Relaxed point defects in CaBi2O4 (C2/c)

Each is one defect in a periodic cell, named by the atoms that it adds and removes. Nearby atoms may have rearranged, and its site needn't be the most stable one. Unless it was free, the lattice is the bulk crystal's, which may come from another functional.

Pb in place of one Bi atom (Bi15Ca8O32Pb, charge -1), loosely relaxed in r2SCAN:
56
Lattice="-8.4043 -5.8193 -0.0208 8.4043 -5.8193 0.0208 1.3023 -5.8193 10.1103" pbc="T T T"
Bi -1.524 -3.067 0.095
O -2.777 -8.466 0.469
Bi -1.44 -6.909 0.65
Ca -1.311 -10.423 0.803
O -0.615 -1.285 0.774
O 0.227 -4.295 1.06
O 2.536 -5.647 1.254
O 0.081 -8.297 1.41
O -6.214 -6.806 1.353
Ca -4.646 -9.166 1.634
O 2.723 -9.495 1.709
Bi -4.712 -5.42 2.198
O 5.183 -5.093 2.173
Bi 4.285 -6.962 2.324
Bi 0.569 -12.805 2.717
O -0.287 -10.922 2.88
Bi 1.18 -5.381 2.88
Ca 1.088 -9.134 3.353
O 2.174 -3.64 3.452
O -3.653 -8.35 3.634
O 2.664 -6.786 3.684
O 2.382 -11.619 3.884
O 4.656 -10.167 4.049
Ca -2.194 -10.46 4.215
O 5.461 -7.088 4.278
Bi -2.088 -6.896 4.421
O -0.781 -8.47 4.561
Bi 6.367 -8.865 4.982
Bi -5.071 -8.605 5.161
O 2.075 -8.995 5.502
Bi 3.361 -10.578 5.703
O -4.182 -10.407 5.8
Ca 3.493 -6.998 5.879
O -3.343 -7.356 6.103
O -1.081 -5.933 6.254
O -1.379 -10.617 6.401
O 4.938 -9.126 6.497
O -0.918 -13.767 6.664
Ca 0.193 -8.316 6.682
O 1.592 -6.572 7.193
Bi 0.097 -12.032 7.25
Bi 0.777 -4.673 7.444
Bi -2.988 -10.481 7.778
O -3.876 -12.36 7.921
Bi 6.03 -12.067 7.942
Ca 5.948 -8.276 8.483
O -1.34 -7.973 8.488
O 7.489 -10.645 8.746
O 1.192 -9.178 8.676
O -1.252 -11.672 8.876
O 1.013 -13.091 9.014
O 1.88 -16.283 9.325
Ca 2.64 -6.981 9.284
Bi 2.792 -10.582 9.497
O 4.07 -8.983 9.632
Pb 2.926 -14.403 9.931

Pb in place of one Bi atom (Bi15Ca8O32Pb, charge +1), loosely relaxed in r2SCAN:
56
Lattice="-8.4043 -5.8193 -0.0208 8.4043 -5.8193 0.0208 1.3023 -5.8193 10.1103" pbc="T T T"
Bi -1.456 -3.032 0.088
Pb 1.289 -8.37 0.248
O -2.768 -8.429 0.455
Bi -1.604 -6.764 0.701
O -0.555 -1.232 0.742
Ca -1.456 -10.464 0.81
O 2.275 -6.402 0.916
O 0.359 -4.412 0.979
O -6.159 -6.79 1.353
O 2.628 -9.294 1.628
Ca -4.647 -9.056 1.624
O -0.118 -8.079 1.768
Bi -4.767 -5.272 2.127
O 5.014 -5.149 2.079
Bi 4.336 -7.103 2.334
Bi 0.576 -12.75 2.695
O -0.352 -10.899 2.821
Bi 1.156 -5.548 2.782
O 2.239 -3.824 3.335
Ca 1.028 -9.174 3.523
O -3.62 -8.363 3.604
O 2.696 -6.832 3.635
O 2.298 -11.397 3.767
O 4.631 -10.062 3.95
Ca -2.243 -10.497 4.187
O 5.502 -7.091 4.284
Bi -2.063 -6.942 4.464
O -0.818 -8.546 4.722
Bi 6.412 -8.881 4.953
Bi -5.085 -8.666 5.075
Bi 3.401 -10.551 5.647
O 2.119 -8.944 5.584
O -4.169 -10.416 5.797
Ca 3.519 -6.972 5.873
O -3.39 -7.334 6.107
O -1.008 -5.959 6.28
O -1.413 -10.796 6.36
O 4.998 -9.193 6.472
O -0.837 -13.843 6.682
Ca 0.267 -8.188 6.746
Bi 0.095 -12.049 7.208
O 1.674 -6.452 7.303
Bi 0.793 -4.578 7.427
Bi -2.994 -10.516 7.752
O -3.82 -12.406 7.928
Bi 6.063 -12.072 7.932
Ca 5.984 -8.362 8.459
O -1.315 -7.981 8.529
O 7.528 -10.617 8.739
O 1.269 -9.098 8.677
O -1.177 -11.702 8.878
O 1.169 -12.982 9.231
Bi 2.787 -10.615 9.33
Ca 2.734 -7.04 9.297
O 1.975 -15.978 9.378
O 4.125 -9.082 9.649

Pb in place of one Bi atom (Bi15Ca8O32Pb, atomic moments summing to 0.8 μB), loosely relaxed in r2SCAN:
56
Lattice="-8.4043 -5.8193 -0.0208 8.4043 -5.8193 0.0208 1.3023 -5.8193 10.1103" pbc="T T T"
Bi -1.519 -3.07 0.103
O -2.77 -8.469 0.46
Bi -1.488 -6.878 0.676
Ca -1.379 -10.466 0.821
O -0.605 -1.282 0.771
O 0.204 -4.349 1.042
O 2.517 -5.709 1.224
O -6.212 -6.764 1.335
O 0.045 -8.264 1.501
Ca -4.646 -9.173 1.631
O 2.697 -9.427 1.658
Bi -4.72 -5.39 2.168
O 5.162 -5.097 2.187
Bi 4.291 -6.976 2.344
Bi 0.576 -12.783 2.707
O -0.297 -10.91 2.873
Bi 1.186 -5.401 2.871
Ca 1.081 -9.137 3.418
O 2.189 -3.656 3.433
O -3.655 -8.315 3.616
O 2.664 -6.802 3.69
O 2.374 -11.551 3.84
O 4.642 -10.117 4.007
Ca -2.195 -10.461 4.221
O 5.468 -7.071 4.294
Bi -2.077 -6.895 4.427
O -0.792 -8.479 4.595
Bi 6.369 -8.854 4.975
Bi -5.07 -8.593 5.141
O 2.078 -8.995 5.532
Bi 3.382 -10.567 5.687
O -4.163 -10.381 5.815
Ca 3.495 -6.999 5.883
O -3.342 -7.343 6.101
O -1.075 -5.916 6.272
O -1.363 -10.651 6.414
O 4.937 -9.118 6.486
O -0.901 -13.783 6.684
Ca 0.203 -8.315 6.705
Bi 0.113 -12.042 7.233
O 1.598 -6.558 7.206
Bi 0.72 -4.686 7.394
Bi -2.995 -10.473 7.762
O -3.859 -12.351 7.932
Bi 6.02 -12.082 7.95
Ca 5.937 -8.295 8.48
O -1.357 -7.994 8.486
O 1.198 -9.164 8.685
O 7.49 -10.671 8.759
O -1.184 -11.703 8.894
O 1.102 -13.099 9.085
O 1.858 -16.272 9.33
Ca 2.645 -7.004 9.283
Bi 2.789 -10.584 9.481
O 4.062 -8.982 9.645
Pb 2.768 -14.459 10.041
